Relaxed structures from a DFT study of the reaction O-H* + Hf(NEtMe)4 → O-Hf(NEtMe)3* + HNEtMe (first ligand exchange) on hydroxylated bixbyite In2O3(111), with 3.4 bridging OH per nm²

They can include metastable forms and reference structures, such as a clean host or a free molecule. Learned potentials proposed many of the starting structures, and made any amorphous part.

A slab (H12In48O78), relaxed in r2SCAN+rVV10 with the first 49 atoms held:
138
Lattice="14.3236 0 0 -7.1618 12.4046 0 0 0 30" pbc="T T F"
H 4.276 0.312 6.001
H 11.913 3.546 6
H 5.291 8.563 6
H 0.086 6.326 6.257
H -1.729 9.163 6.256
H 1.632 9.319 6.257
O 4.125 0.157 6.938
O 12.12 3.493 6.937
O 5.232 8.755 6.94
O -0.043 6.332 7.211
O 1.694 9.202 7.21
O -1.659 9.272 7.21
O 3.449 5.996 7.622
O -3.697 6.417 7.621
O 0.241 12.394 7.621
O 8.838 3.029 7.812
O 5.363 3.233 7.812
O 7.277 6.14 7.812
O 10.528 0.131 7.859
O 2.008 3.218 7.858
O 8.942 9.053 7.859
In -1.904 5.331 8.169
In 3.492 8.091 8.17
In -1.595 11.385 8.169
In 3.666 1.933 8.328
In 7.031 1.986 8.265
In 10.812 2.209 8.328
In 9.084 5.096 8.264
In 5.364 5.319 8.264
In 7 8.26 8.328
In -0.003 8.269 8.389
In 1.7 5.216 8.525
In -3.497 8.32 8.525
In 1.79 11.269 8.525
In 0.347 2.245 8.673
In -5.394 10.978 8.673
In 5.04 11.583 8.672
O 1.87 0.644 8.817
O 12.826 1.298 8.816
O 6.782 10.46 8.818
O -0.257 4.351 9.133
O 3.517 10.007 9.134
O -3.268 10.448 9.133
O 5.279 0.783 9.196
O 11.002 4.181 9.196
O 5.197 7.437 9.195
O -1.653 7.294 9.305
O 1.667 7.327 9.305
O -0.021 10.185 9.306
O 7.313 2.245 10.328
O 5.448 4.945 10.328
O 8.719 5.211 10.327
O 10.551 1.843 10.524
O 3.478 2.342 10.525
O 7.447 8.216 10.526
O 1.941 4.881 10.689
O -3.907 8.279 10.69
O 1.957 11.646 10.689
O 0.29 2.019 10.848
O -5.56 11.137 10.847
O 5.261 11.647 10.847
In 2.056 0.872 11.168
In 5.415 1.281 11.206
In 12.537 1.345 11.168
In 10.503 4.05 11.207
In 5.562 7.072 11.206
In 6.886 10.184 11.168
In 0.001 4.138 11.313
In -3.58 10.332 11.312
In 3.572 10.337 11.314
In 7.16 4.135 11.365
In 8.76 1.199 11.46
In 3.818 4.217 11.461
In 1.786 6.926 11.453
In 8.902 6.986 11.461
In -2.059 7.391 11.454
In 0.265 10.488 11.457
O -0.294 6.25 11.774
O 1.89 9.025 11.774
O -1.607 9.529 11.777
O -1.933 3.387 11.948
O 5.191 9.038 11.947
O -3.267 12.383 11.947
O 6.873 0.046 12.132
O 10.843 5.931 12.133
O 3.764 6.424 12.132
O 5.6 3.04 12.375
O 8.887 3.33 12.375
O 6.994 6.034 12.374
O 12.647 0.938 13.312
O 1.65 0.979 13.313
O 7.181 10.482 13.312
O 9.13 0.846 13.461
O 0.267 3.944 13.49
O 3.325 4.071 13.462
O 9.022 7.484 13.463
O -3.884 10.2 13.492
O 3.605 10.663 13.489
O 1.488 6.98 13.806
O -1.863 7.621 13.807
O 0.367 10.204 13.805
In -0.347 6.03 13.954
In 2.107 9.088 13.953
In -1.772 9.686 13.956
In -1.694 3.053 14.111
In 5.359 9.411 14.109
In -3.674 12.342 14.109
In 7.159 12.403 14.212
In 7.33 0.001 14.326
In 3.498 6.052 14.325
In 10.652 6.346 14.328
In 8.962 2.951 14.447
In 5.236 3.164 14.448
In 7.284 6.285 14.447
In 10.835 0.176 14.459
In 1.895 2.93 14.463
In 8.748 9.295 14.463
O -2.006 5.054 14.776
O 3.783 8.142 14.775
O -1.785 11.609 14.775
O 7.052 2.118 14.887
O 8.959 5.047 14.886
O 5.468 5.235 14.887
O 3.678 1.837 15.039
O 10.892 2.267 15.039
O 6.909 8.298 15.038
O 0.028 1.939 15.402
O -5.505 11.407 15.406
O 5.461 11.461 15.402
O 2.177 4.779 15.7
O -4.113 8.126 15.698
O 1.927 11.899 15.7
H -0.114 1.946 16.355
H 5.519 11.339 16.356
H -5.432 11.526 16.359
H 2.374 4.738 16.64
H -4.24 7.979 16.64
H 1.862 12.105 16.636

A slab (C12H44HfIn48N4O78), relaxed in r2SCAN+rVV10 with the first 49 atoms held:
187
Lattice="14.3236 0 0 -7.1618 12.4046 0 0 0 30" pbc="T T F"
H 4.276 0.312 6.001
H 11.913 3.546 6
H 5.291 8.563 6
H 0.086 6.326 6.257
H -1.729 9.163 6.256
H 1.632 9.319 6.257
O 4.125 0.157 6.938
O 12.12 3.493 6.937
O 5.232 8.755 6.94
O -0.043 6.332 7.211
O 1.694 9.202 7.21
O -1.659 9.272 7.21
O 3.449 5.996 7.622
O -3.697 6.417 7.621
O 0.241 12.394 7.621
O 8.838 3.029 7.812
O 5.363 3.233 7.812
O 7.277 6.14 7.812
O 10.528 0.131 7.859
O 2.008 3.218 7.858
O 8.942 9.053 7.859
In -1.904 5.331 8.169
In 3.492 8.091 8.17
In -1.595 11.385 8.169
In 3.666 1.933 8.328
In 7.031 1.986 8.265
In 10.812 2.209 8.328
In 9.084 5.096 8.264
In 5.364 5.319 8.264
In 7 8.26 8.328
In -0.003 8.269 8.389
In 1.7 5.216 8.525
In -3.497 8.32 8.525
In 1.79 11.269 8.525
In 0.347 2.245 8.673
In -5.394 10.978 8.673
In 5.04 11.583 8.672
O 1.87 0.644 8.817
O 12.826 1.298 8.816
O 6.782 10.46 8.818
O -0.257 4.351 9.133
O 3.517 10.007 9.134
O -3.268 10.448 9.133
O 5.279 0.783 9.196
O 11.002 4.181 9.196
O 5.197 7.437 9.195
O -1.653 7.294 9.305
O 1.667 7.327 9.305
O -0.021 10.185 9.306
O 7.33 2.227 10.338
O 5.454 4.939 10.326
O 8.725 5.184 10.34
O 3.475 2.354 10.522
O 7.453 8.204 10.523
O 10.543 1.831 10.555
O 1.943 4.889 10.686
O -3.906 8.27 10.688
O 1.953 11.651 10.711
O 0.3 2.031 10.84
O -5.555 11.142 10.835
O 5.262 11.648 10.844
In 2.052 0.872 11.165
In 5.39 1.311 11.186
In 12.551 1.35 11.152
In 10.498 4.029 11.211
In 5.571 7.074 11.209
In 6.892 10.18 11.164
In 0.005 4.151 11.306
In -3.584 10.333 11.306
In 3.575 10.334 11.318
In 7.161 4.115 11.366
In 8.769 1.181 11.544
In 3.816 4.231 11.462
In 1.787 6.932 11.455
In 8.906 6.974 11.463
In -2.062 7.386 11.455
In 0.265 10.478 11.451
O -0.289 6.261 11.775
O 1.877 9.029 11.78
O -1.605 9.534 11.77
O -1.921 3.398 11.924
O 5.197 9.043 11.95
O -3.267 12.391 11.948
O 6.853 0.067 12.089
O 10.84 5.912 12.133
O 3.767 6.427 12.12
O 5.595 3.042 12.386
O 8.884 3.258 12.399
O 6.998 6.014 12.375
O 1.634 0.985 13.304
O 12.694 0.963 13.279
O 7.234 10.467 13.277
O 0.278 3.971 13.48
O 3.318 4.087 13.465
O 9.032 7.464 13.465
O -3.891 10.183 13.464
O 3.575 10.674 13.476
O 9.063 0.737 13.659
O 1.497 6.997 13.799
O -1.866 7.623 13.788
O 0.343 10.269 13.82
In -1.796 9.679 13.949
In -0.336 6.054 13.961
In 2.101 9.102 13.958
In -1.663 3.088 14.084
In 5.38 9.447 14.121
In -3.739 12.344 14.104
In 7.115 0.067 14.209
In 7.168 12.378 14.223
In 3.506 6.074 14.322
In 10.658 6.338 14.33
In 10.976 0.189 14.43
In 7.281 6.289 14.448
In 1.881 2.945 14.472
In 8.947 2.954 14.484
In 5.193 3.193 14.455
In 8.754 9.284 14.451
O 3.811 8.145 14.748
O -1.985 5.079 14.789
O -1.875 11.605 14.781
O 7.005 2.128 14.899
O 10.906 2.324 14.931
O 8.951 5.044 14.901
O 5.465 5.246 14.902
O 3.656 1.845 15.038
O 6.926 8.292 15.031
O 5.543 11.39 15.304
O 0.026 1.956 15.387
O -5.464 11.403 15.394
O 2.171 4.808 15.699
O -4.082 8.135 15.687
H 1.687 9.572 16.067
H -0.116 1.938 16.34
H 5.397 11.3 16.335
H 9.338 0.315 16.397
H -5.421 11.514 16.35
O 2.977 12.181 16.376
H 0.302 11.585 16.504
H 2.357 4.768 16.641
H 0.796 7.327 16.649
H -4.21 8.001 16.63
H -0.462 8.567 16.8
H 4.876 8.657 16.977
C 0.482 8.209 17.218
C 1.576 9.273 17.156
H 8.332 2.152 17.258
H 9.18 3.716 17.306
H 2.537 8.808 17.412
H 6.97 10.016 17.404
H 14.165 0.011 17.54
H 10.818 1.916 17.503
H -0.707 10.653 17.601
C 0.235 11.213 17.566
C 8.931 2.822 17.888
N 1.391 10.455 17.927
N 5.308 11.197 17.912
H 12.69 0.894 17.987
H 6.027 7.856 18.025
C 5.357 8.715 17.958
C 6.132 10.006 18.125
H 0.13 12.097 18.199
C 6.103 12.389 18.183
H 0.304 7.908 18.252
C 10.202 2.132 18.379
Hf 3.208 11.443 18.43
H 8.285 3.138 18.71
H 4.596 8.622 18.737
H 10.773 2.839 19.003
N 9.968 0.906 19.137
H 6.589 10.038 19.127
H 13.625 0.032 19.222
H 2.654 7.701 19.77
N 3.243 10.404 20.214
H 1.299 9.694 20.317
H 8.43 1.628 20.42
C 9.431 1.179 20.461
H 5.095 11.313 20.635
C 2.595 8.056 20.802
C 2.249 9.544 20.835
H 9.357 0.254 21.032
H 10.077 1.877 21.014
C 4.41 10.573 21.061
H 4.986 9.647 21.2
H 1.83 7.47 21.317
H 3.553 7.848 21.284
H 2.101 9.851 21.883
H 4.127 10.934 22.062

A slab (C12H44HfIn48N4O78), relaxed in r2SCAN+rVV10 with the first 49 atoms held:
187
Lattice="14.3236 0 0 -7.1618 12.4046 0 0 0 30" pbc="T T F"
H 4.276 0.312 6.001
H 11.913 3.546 6
H 5.291 8.563 6
H 0.086 6.326 6.257
H -1.729 9.163 6.256
H 1.632 9.319 6.257
O 4.125 0.157 6.938
O 12.12 3.493 6.937
O 5.232 8.755 6.94
O -0.043 6.332 7.211
O 1.694 9.202 7.21
O -1.659 9.272 7.21
O 3.449 5.996 7.622
O -3.697 6.417 7.621
O 0.241 12.394 7.621
O 8.838 3.029 7.812
O 5.363 3.233 7.812
O 7.277 6.14 7.812
O 10.528 0.131 7.859
O 2.008 3.218 7.858
O 8.942 9.053 7.859
In -1.904 5.331 8.169
In 3.492 8.091 8.17
In -1.595 11.385 8.169
In 3.666 1.933 8.328
In 7.031 1.986 8.265
In 10.812 2.209 8.328
In 9.084 5.096 8.264
In 5.364 5.319 8.264
In 7 8.26 8.328
In -0.003 8.269 8.389
In 1.7 5.216 8.525
In -3.497 8.32 8.525
In 1.79 11.269 8.525
In 0.347 2.245 8.673
In -5.394 10.978 8.673
In 5.04 11.583 8.672
O 1.87 0.644 8.817
O 12.826 1.298 8.816
O 6.782 10.46 8.818
O -0.257 4.351 9.133
O 3.517 10.007 9.134
O -3.268 10.448 9.133
O 5.279 0.783 9.196
O 11.002 4.181 9.196
O 5.197 7.437 9.195
O -1.653 7.294 9.305
O 1.667 7.327 9.305
O -0.021 10.185 9.306
O 7.328 2.23 10.341
O 5.448 4.943 10.331
O 8.721 5.185 10.341
O 10.542 1.834 10.548
O 3.471 2.351 10.529
O 7.45 8.202 10.523
O 1.944 4.889 10.685
O -3.905 8.274 10.693
O 1.953 11.652 10.705
O 0.302 2.034 10.837
O -5.549 11.14 10.833
O 5.265 11.645 10.842
In 12.55 1.354 11.145
In 2.045 0.868 11.178
In 5.383 1.314 11.184
In 10.494 4.033 11.208
In 5.565 7.082 11.217
In 6.895 10.177 11.173
In 0.003 4.149 11.302
In -3.58 10.335 11.313
In 3.578 10.328 11.309
In 7.159 4.117 11.37
In 0.267 10.477 11.439
In 8.775 1.181 11.538
In 3.814 4.231 11.467
In 1.781 6.928 11.45
In 8.902 6.976 11.466
In -2.064 7.387 11.458
O -0.29 6.26 11.771
O 1.86 9.023 11.763
O -1.597 9.537 11.782
O -1.926 3.412 11.916
O 5.199 9.046 11.973
O -3.268 12.392 11.959
O 6.852 0.06 12.07
O 10.832 5.916 12.133
O 3.758 6.436 12.135
O 5.593 3.041 12.39
O 8.887 3.257 12.404
O 6.992 6.014 12.379
O 1.612 0.962 13.318
O 12.687 0.995 13.252
O 7.276 10.445 13.268
O 3.525 10.668 13.441
O 0.275 3.968 13.473
O 3.312 4.091 13.469
O 9.022 7.455 13.473
O -3.873 10.175 13.476
O 9.064 0.741 13.659
O 1.483 7.004 13.813
O -1.867 7.613 13.783
In 2.099 9.103 13.931
O 0.356 10.272 13.853
In -0.344 6.036 13.951
In -1.785 9.672 13.965
In -1.673 3.068 14.078
In -3.748 12.333 14.114
In 7.106 0.077 14.175
In 5.376 9.5 14.161
In 7.123 12.354 14.239
In 3.493 6.088 14.334
In 10.652 6.328 14.328
In 10.988 0.146 14.443
In 1.873 2.932 14.462
In 8.957 2.936 14.488
In 5.183 3.197 14.455
In 7.274 6.291 14.453
In 8.753 9.28 14.453
O -1.997 5.06 14.783
O 3.783 8.178 14.791
O -1.858 11.609 14.79
O 6.998 2.123 14.897
O 8.944 5.029 14.909
O 5.453 5.253 14.907
O 3.653 1.84 15.035
O 10.911 2.278 14.977
O 6.917 8.293 15.055
O 5.504 11.415 15.255
O 0.031 1.969 15.393
O -5.455 11.39 15.407
O 2.171 4.803 15.697
O -4.078 8.121 15.688
H -0.289 8.296 15.999
H 9.105 0.168 16.228
H -0.104 1.987 16.346
O 2.69 11.962 16.282
H -5.393 11.506 16.36
H 2.344 4.775 16.642
H -4.201 7.982 16.632
H 1.85 9.377 16.564
H -0.628 9.937 16.617
H 4.925 11.145 16.785
C -0.244 8.946 16.88
H 9.963 1.994 17.158
H 8.246 2.434 17.215
H 12.501 1.044 17.252
H 4.321 8.899 17.363
C 1.196 9.041 17.383
H 6.047 9.247 17.403
H 1.546 8.027 17.645
H -0.904 8.509 17.629
C 9.123 2.166 17.84
N 4.787 10.913 17.802
C 5.09 9.469 17.89
H 6.797 11.491 18.021
H 9.696 4.226 18.063
C 12.665 0.797 18.305
Hf 2.649 11.541 18.41
N 1.385 9.943 18.506
C 5.821 11.726 18.47
N 8.837 0.933 18.557
H 13.475 1.419 18.695
C 9.47 3.373 18.707
H 6.793 1.391 18.841
H 11.763 1.078 18.859
H 5.132 9.152 18.931
H 10.346 3.17 19.328
C 7.665 1.032 19.407
H 8.645 3.657 19.363
H -0.46 9.682 19.54
H 5.859 11.453 19.527
C 0.621 9.546 19.675
H 7.409 0.052 19.82
H 0.79 8.485 19.916
H 7.813 1.71 20.259
H 3.471 9.449 20.352
N 3.215 11.534 20.407
H 0.925 10.14 20.536
H 10.339 1.173 20.726
C 3.635 10.291 21.029
C 10.582 0.267 21.287
H 4.704 10.3 21.304
H 11.648 0.344 21.573
H 3.075 10.068 21.946
H 8.681 0.139 22.311
C 9.738 0.246 22.561
H 9.867 1.178 23.114
H 2.854 11.834 23.229

A slab (C12H44HfIn48N4O78), relaxed in r2SCAN+rVV10 with the first 49 atoms held:
187
Lattice="14.3236 0 0 -7.1618 12.4046 0 0 0 30" pbc="T T F"
H 4.276 0.312 6.001
H 11.913 3.546 6
H 5.291 8.563 6
H 0.086 6.326 6.257
H -1.729 9.163 6.256
H 1.632 9.319 6.257
O 4.125 0.157 6.938
O 12.12 3.493 6.937
O 5.232 8.755 6.94
O -0.043 6.332 7.211
O 1.694 9.202 7.21
O -1.659 9.272 7.21
O 3.449 5.996 7.622
O -3.697 6.417 7.621
O 0.241 12.394 7.621
O 8.838 3.029 7.812
O 5.363 3.233 7.812
O 7.277 6.14 7.812
O 10.528 0.131 7.859
O 2.008 3.218 7.858
O 8.942 9.053 7.859
In -1.904 5.331 8.169
In 3.492 8.091 8.17
In -1.595 11.385 8.169
In 3.666 1.933 8.328
In 7.031 1.986 8.265
In 10.812 2.209 8.328
In 9.084 5.096 8.264
In 5.364 5.319 8.264
In 7 8.26 8.328
In -0.003 8.269 8.389
In 1.7 5.216 8.525
In -3.497 8.32 8.525
In 1.79 11.269 8.525
In 0.347 2.245 8.673
In -5.394 10.978 8.673
In 5.04 11.583 8.672
O 1.87 0.644 8.817
O 12.826 1.298 8.816
O 6.782 10.46 8.818
O -0.257 4.351 9.133
O 3.517 10.007 9.134
O -3.268 10.448 9.133
O 5.279 0.783 9.196
O 11.002 4.181 9.196
O 5.197 7.437 9.195
O -1.653 7.294 9.305
O 1.667 7.327 9.305
O -0.021 10.185 9.306
O 7.328 2.231 10.34
O 5.448 4.942 10.33
O 8.723 5.185 10.341
O 10.542 1.834 10.548
O 3.471 2.352 10.529
O 7.451 8.202 10.522
O 1.943 4.889 10.687
O -3.906 8.274 10.692
O 1.954 11.652 10.706
O 0.302 2.034 10.837
O -5.549 11.141 10.832
O 5.265 11.646 10.843
In 12.549 1.355 11.146
In 2.044 0.869 11.179
In 5.382 1.316 11.183
In 10.496 4.034 11.209
In 5.566 7.082 11.216
In 6.895 10.177 11.17
In 0.001 4.15 11.306
In -3.581 10.335 11.311
In 3.578 10.327 11.311
In 7.16 4.116 11.369
In 0.268 10.476 11.441
In 8.776 1.181 11.538
In 3.813 4.232 11.469
In 1.782 6.927 11.452
In 8.903 6.976 11.465
In -2.063 7.387 11.457
O -0.292 6.261 11.774
O 1.863 9.02 11.763
O -1.6 9.534 11.777
O -1.927 3.412 11.92
O 5.199 9.046 11.971
O -3.268 12.393 11.961
O 6.852 0.064 12.067
O 10.837 5.918 12.135
O 3.761 6.434 12.135
O 5.593 3.042 12.39
O 8.889 3.256 12.403
O 6.993 6.013 12.377
O 1.612 0.965 13.321
O 12.684 0.998 13.255
O 7.281 10.446 13.263
O 3.524 10.665 13.443
O 0.273 3.966 13.478
O 3.311 4.09 13.472
O 9.026 7.455 13.47
O -3.872 10.176 13.474
O 9.066 0.74 13.663
O 1.488 6.998 13.807
O -1.86 7.619 13.801
O 0.354 10.275 13.826
In 2.1 9.099 13.937
In -0.342 6.038 13.957
In -1.784 9.677 13.955
In -1.677 3.067 14.085
In -3.747 12.333 14.116
In 7.104 0.086 14.17
In 5.375 9.498 14.156
In 7.125 12.354 14.237
In 3.494 6.087 14.337
In 10.652 6.329 14.332
In 10.994 0.145 14.446
In 8.753 9.28 14.448
In 1.87 2.933 14.467
In 8.961 2.935 14.487
In 5.181 3.199 14.455
In 7.275 6.289 14.45
O -1.998 5.061 14.783
O 3.784 8.175 14.794
O -1.854 11.609 14.791
O 6.999 2.129 14.894
O 8.943 5.028 14.906
O 5.453 5.253 14.91
O 3.653 1.839 15.037
O 10.906 2.276 14.994
O 6.918 8.29 15.044
O 5.513 11.411 15.246
O 0.022 1.966 15.398
O -5.451 11.388 15.405
O 2.165 4.802 15.701
O -4.089 8.117 15.693
H 0.855 10.205 16.23
H 9.166 0.149 16.279
H 1.101 8.446 16.326
O 2.752 11.944 16.293
H -0.122 1.977 16.351
H -5.387 11.502 16.359
H 2.342 4.772 16.646
H -4.23 7.971 16.632
H 4.938 11.115 16.771
C 0.76 9.338 16.885
H -0.318 9.196 17.073
H 12.247 1.082 17.31
H 9.58 1.851 17.326
H 4.652 8.793 17.309
H 6.307 9.399 17.281
H 7.825 2.08 17.387
H 1.431 6.762 17.759
C 5.353 9.46 17.815
N 4.832 10.844 17.782
C 8.71 1.828 17.997
H 6.747 11.678 18.019
N 1.499 9.537 18.114
Hf 2.617 11.232 18.34
C 12.416 0.8 18.353
N 8.568 0.479 18.531
H 9.01 3.892 18.544
C 5.749 11.773 18.471
H 2.92 7.218 18.59
H 6.464 0.616 18.719
C 1.836 7.133 18.702
H 13.134 1.494 18.795
H 5.499 9.129 18.842
H 11.475 0.944 18.897
C 8.909 2.925 19.041
C 1.228 8.483 19.082
H 0.138 8.365 19.197
C 7.346 0.308 19.299
H 1.624 6.388 19.472
H 5.827 11.478 19.52
H 9.813 2.748 19.629
H 0.051 11.661 19.571
H 8.063 2.99 19.727
H 1.607 8.796 20.056
H 3.855 9.201 20.111
H 7.347 0.884 20.236
N 3.117 11.159 20.343
H 9.802 0.705 20.84
C 3.778 9.982 20.872
H 4.798 10.198 21.232
C 3.031 12.219 21.335
H 11.202 0.069 21.704
H 3.231 9.535 21.713
H 1.143 11.603 22.193
C 2.14 11.892 22.532
H 2.542 11.081 23.14
H 9.204 0.363 23.179

A slab (C12H44HfIn48N4O78), relaxed in r2SCAN+rVV10 with the first 49 atoms held:
187
Lattice="14.3236 0 0 -7.1618 12.4046 0 0 0 30" pbc="T T F"
H 4.276 0.312 6.001
H 11.913 3.546 6
H 5.291 8.563 6
H 0.086 6.326 6.257
H -1.729 9.163 6.256
H 1.632 9.319 6.257
O 4.125 0.157 6.938
O 12.12 3.493 6.937
O 5.232 8.755 6.94
O -0.043 6.332 7.211
O 1.694 9.202 7.21
O -1.659 9.272 7.21
O 3.449 5.996 7.622
O -3.696 6.416 7.621
O 0.241 12.394 7.621
O 8.838 3.029 7.812
O 5.363 3.233 7.812
O 7.277 6.14 7.812
O 10.528 0.13 7.859
O 2.008 3.218 7.858
O 8.942 9.052 7.859
In -1.904 5.331 8.169
In 3.492 8.091 8.17
In -1.595 11.385 8.169
In 3.666 1.933 8.328
In 7.031 1.986 8.265
In 10.812 2.209 8.328
In 9.084 5.096 8.264
In 5.364 5.319 8.264
In 7 8.26 8.328
In -0.003 8.269 8.389
In 1.7 5.216 8.525
In -3.497 8.32 8.525
In 1.79 11.269 8.525
In 0.347 2.245 8.673
In -5.394 10.978 8.673
In 5.04 11.583 8.672
O 1.87 0.644 8.817
O 12.826 1.298 8.816
O 6.782 10.46 8.818
O -0.257 4.351 9.133
O 3.517 10.007 9.134
O -3.268 10.448 9.133
O 5.279 0.783 9.196
O 11.002 4.181 9.196
O 5.198 7.437 9.195
O -1.653 7.294 9.305
O 1.667 7.327 9.305
O -0.021 10.185 9.306
O 7.291 2.251 10.341
O 5.427 4.942 10.341
O 8.712 5.21 10.329
O 10.534 1.843 10.521
O 3.478 2.353 10.543
O 7.459 8.223 10.528
O 1.951 4.883 10.7
O -3.903 8.279 10.685
O 1.954 11.635 10.7
O 0.287 2.018 10.84
O -5.553 11.126 10.838
O 5.255 11.637 10.834
In 2.057 0.859 11.147
In 5.409 1.291 11.209
In 12.524 1.34 11.174
In 10.507 4.038 11.216
In 5.606 7.086 11.184
In 6.89 10.202 11.181
In -0.015 4.14 11.302
In -3.572 10.331 11.306
In 3.575 10.33 11.323
In 7.144 4.14 11.372
In 1.785 6.926 11.431
In -2.057 7.402 11.449
In 8.75 1.198 11.469
In 3.797 4.207 11.53
In 8.917 6.984 11.46
In 0.268 10.487 11.465
O -0.267 6.298 11.764
O 1.891 8.999 11.809
O -1.598 9.53 11.774
O -3.248 12.37 11.925
O -1.934 3.374 11.966
O 5.207 9.04 11.961
O 6.87 0.053 12.136
O 10.852 5.929 12.123
O 3.782 6.444 12.074
O 5.54 3.067 12.402
O 8.87 3.337 12.379
O 6.995 6.038 12.387
O 1.681 0.933 13.255
O 12.572 0.878 13.271
O 7.192 10.537 13.325
O 0.3 4.018 13.415
O 9.106 0.855 13.475
O 9.043 7.493 13.463
O -3.867 10.189 13.476
O 3.58 10.662 13.487
O 3.281 4.178 13.635
O -1.861 7.617 13.791
O 0.362 10.194 13.809
In -0.358 6.032 13.922
O 1.556 6.914 13.961
In 2.105 9.088 13.992
In -1.769 9.684 13.957
In 5.398 9.49 14.116
In -3.676 12.335 14.089
In -1.622 2.991 14.162
In 3.714 6.195 14.183
In 7.317 0.01 14.334
In -0.02 0.073 14.253
In -3.649 6.332 14.324
In 1.788 2.838 14.436
In 10.821 0.181 14.459
In 8.971 2.954 14.454
In 5.218 3.173 14.486
In 7.344 6.32 14.451
In 8.766 9.32 14.462
O -1.994 5.03 14.775
O 3.844 8.196 14.777
O -1.788 11.611 14.779
O 7.04 2.14 14.902
O 8.983 5.054 14.906
O 5.524 5.268 14.894
O 3.655 1.837 15.015
O 6.934 8.324 15.038
O 10.882 2.265 15.053
O -0.026 1.945 15.269
O -5.462 11.411 15.398
O 5.431 11.436 15.412
H 1.682 5.218 15.592
O -4.085 8.127 15.692
O 1.908 11.879 15.698
H -0.185 7.481 16.043
O 1.612 4.378 16.066
H -5.367 11.533 16.348
H 5.496 11.33 16.366
H -4.213 7.987 16.635
H 1.847 12.067 16.639
H 1.791 8.532 16.687
H 0.141 2.673 16.851
H 3.822 3.622 16.9
H -0.783 6.035 16.889
C -0.242 6.982 17.033
H -2.102 3.744 17.082
H 3.783 7.253 17.503
H 2.166 1.797 17.568
N 1.071 6.793 17.598
H -0.889 7.631 17.646
H 5.129 4.552 17.655
C 1.78 8.047 17.687
H 0.792 0.716 17.885
N 0.318 2.78 17.875
C 4.29 3.87 17.854
H 12.958 1.559 18.146
C 1.254 1.674 18.157
C -1.996 3.616 18.162
Hf 1.408 4.844 18.165
C 3.208 7.9 18.169
H 3.699 8.875 18.188
H 4.698 2.935 18.257
H 1.23 8.748 18.339
C -0.997 2.53 18.506
H 11.341 3.357 18.551
H -1.7 4.568 18.611
N 3.309 4.477 18.747
H 1.517 1.648 19.215
H 3.239 7.479 19.176
H -0.856 2.454 19.586
H -0.64 6.728 19.657
H 4.723 5.59 19.824
C 3.903 4.88 20.017
N 0.551 5.06 20.042
H 5.285 3.229 20.382
C -0.253 6.175 20.516
H 3.145 5.422 20.589
H 1.297 3.208 20.702
H 1.348 7.585 20.849
C 4.44 3.725 20.859
H 3.661 2.979 21.034
C 0.728 4.063 21.078
H -1.132 5.797 21.065
C 0.516 7.15 21.406
H -0.234 3.684 21.46
H -0.132 7.961 21.747
H 4.779 4.096 21.828
H 1.285 4.446 21.946
H 0.921 6.656 22.291
